Relaxed structures from a DFT study of the reaction Ni(iPr-amd)2* → Ni(CH3CH(CH3)NC(CH3)NC(CH3)CH3)(iPr-amd)* + H* on Al/Ni-terminated NiAl(110) precovered with 21.9 Ni per nm²

They can include metastable forms and reference structures, such as a clean host or a free molecule. Learned potentials proposed many of the starting structures, and made any amorphous part.

A slab (Al56Ni92, net moment 5.9 μB), relaxed in rev-vdW-DF2 with the first 56 atoms held:
148
Lattice="14.112 0 0 -4.704 11.6418 0 0 0 27.5" pbc="T T F"
Ni 0 0 6
Ni 7.056 0 6
Al 4.704 0.832 6
Al 11.76 0.832 6
Ni 2.352 1.663 6
Ni 9.408 1.663 6
Al 0 2.495 6
Al 7.056 2.495 6
Ni 4.704 3.326 6
Ni 11.76 3.326 6
Al 2.352 4.158 6
Al 9.408 4.158 6
Ni 0 4.989 6
Ni 7.056 4.989 6
Al -2.352 5.821 6
Al 4.704 5.821 6
Ni 2.352 6.652 6
Ni 9.408 6.652 6
Al 0 7.484 6
Al 7.056 7.484 6
Ni -2.352 8.316 6
Ni 4.704 8.316 6
Al 2.352 9.147 6
Al 9.408 9.147 6
Ni 0 9.979 6
Ni 7.056 9.979 6
Al -2.352 10.81 6
Al 4.704 10.81 6
Ni 3.528 0 8.037
Ni 10.584 0 8.037
Al 1.176 0.832 8.037
Al 8.232 0.832 8.037
Ni 5.88 1.663 8.037
Ni 12.936 1.663 8.037
Al 3.528 2.495 8.037
Al 10.584 2.495 8.037
Ni 1.176 3.326 8.037
Ni 8.232 3.326 8.037
Al -1.176 4.158 8.037
Al 5.88 4.158 8.037
Ni 3.528 4.989 8.037
Ni 10.584 4.989 8.037
Al 1.176 5.821 8.037
Al 8.232 5.821 8.037
Ni -1.176 6.652 8.037
Ni 5.88 6.652 8.037
Al 3.528 7.484 8.037
Al 10.584 7.484 8.037
Ni 1.176 8.316 8.037
Ni 8.232 8.316 8.037
Al -1.176 9.147 8.037
Al 5.88 9.147 8.037
Ni -3.528 9.979 8.037
Ni 3.528 9.979 8.037
Al 1.176 10.81 8.037
Al 8.232 10.81 8.037
Ni 0 0 10.013
Ni 7.056 0 10.013
Al 4.74 0.874 10.044
Al 11.795 0.874 10.044
Al 2.337 4.144 10.046
Al 9.392 4.144 10.046
Al 0.015 7.498 10.047
Al 7.071 7.498 10.047
Al -2.387 10.77 10.041
Al 4.669 10.77 10.041
Ni 2.38 1.671 10.076
Ni 9.435 1.671 10.076
Al -0.02 2.505 10.061
Al 7.036 2.505 10.062
Ni 4.682 3.324 10.124
Ni 11.738 3.324 10.125
Ni 0.026 5.02 10.119
Ni 7.081 5.02 10.119
Al -2.352 5.822 10.064
Al 4.704 5.822 10.064
Ni 2.326 6.623 10.122
Ni 9.382 6.622 10.122
Ni -2.33 8.319 10.126
Ni 4.726 8.32 10.127
Al 2.37 9.137 10.06
Al 9.426 9.137 10.06
Ni -0.028 9.972 10.076
Ni 7.028 9.972 10.077
Ni 3.527 -0.001 11.846
Ni 10.583 -0.001 11.846
Al 1.19 0.815 12.001
Al 8.246 0.816 12.001
Ni 1.161 3.315 11.996
Ni 8.217 3.314 11.995
Ni 3.492 4.887 11.982
Ni 10.548 4.886 11.982
Ni -1.141 6.757 11.984
Ni 5.915 6.757 11.984
Ni 1.191 8.329 11.997
Ni 8.246 8.329 11.997
Al 1.16 10.829 12.001
Al 8.216 10.829 12.002
Ni 5.92 1.696 12.142
Ni 12.976 1.695 12.141
Al -1.174 4.231 12.094
Al 5.882 4.231 12.093
Al 3.527 7.416 12.098
Al 10.582 7.416 12.097
Ni -3.569 9.955 12.129
Ni 3.487 9.956 12.129
Al 3.516 2.401 12.359
Al 10.572 2.4 12.36
Al 1.176 5.822 12.43
Al 8.232 5.822 12.43
Al -1.167 9.241 12.361
Al 5.888 9.241 12.363
Ni -0.001 0.001 13.897
Ni 7.055 0.001 13.897
Ni 4.686 0.066 13.968
Ni 11.742 0.067 13.968
Ni -2.334 11.577 13.966
Ni 4.722 11.577 13.967
Ni 1.205 1.927 14.125
Ni 8.261 1.927 14.125
Ni 4.67 3.794 14.065
Ni 11.726 3.796 14.066
Ni 0.014 3.864 14.142
Ni 2.35 3.913 14.059
Ni 7.07 3.864 14.141
Ni 9.406 3.912 14.059
Ni 0.002 7.727 14.062
Ni 7.057 7.726 14.062
Ni -2.317 7.84 14.073
Ni 2.336 7.773 14.147
Ni 4.739 7.839 14.075
Ni 9.392 7.773 14.146
Ni 1.146 9.714 14.123
Ni 8.202 9.713 14.123
Ni -1.188 5.78 14.171
Ni 5.868 5.78 14.17
Ni 3.539 5.857 14.172
Ni 10.595 5.857 14.171
Ni 5.901 1.913 14.622
Ni 12.957 1.914 14.619
Ni -3.548 9.726 14.6
Ni 3.508 9.725 14.599
Ni 3.474 1.905 14.726
Ni 10.531 1.905 14.728
Ni -1.124 9.736 14.725
Ni 5.932 9.736 14.726
Ni 1.175 5.818 14.768
Ni 8.231 5.818 14.767
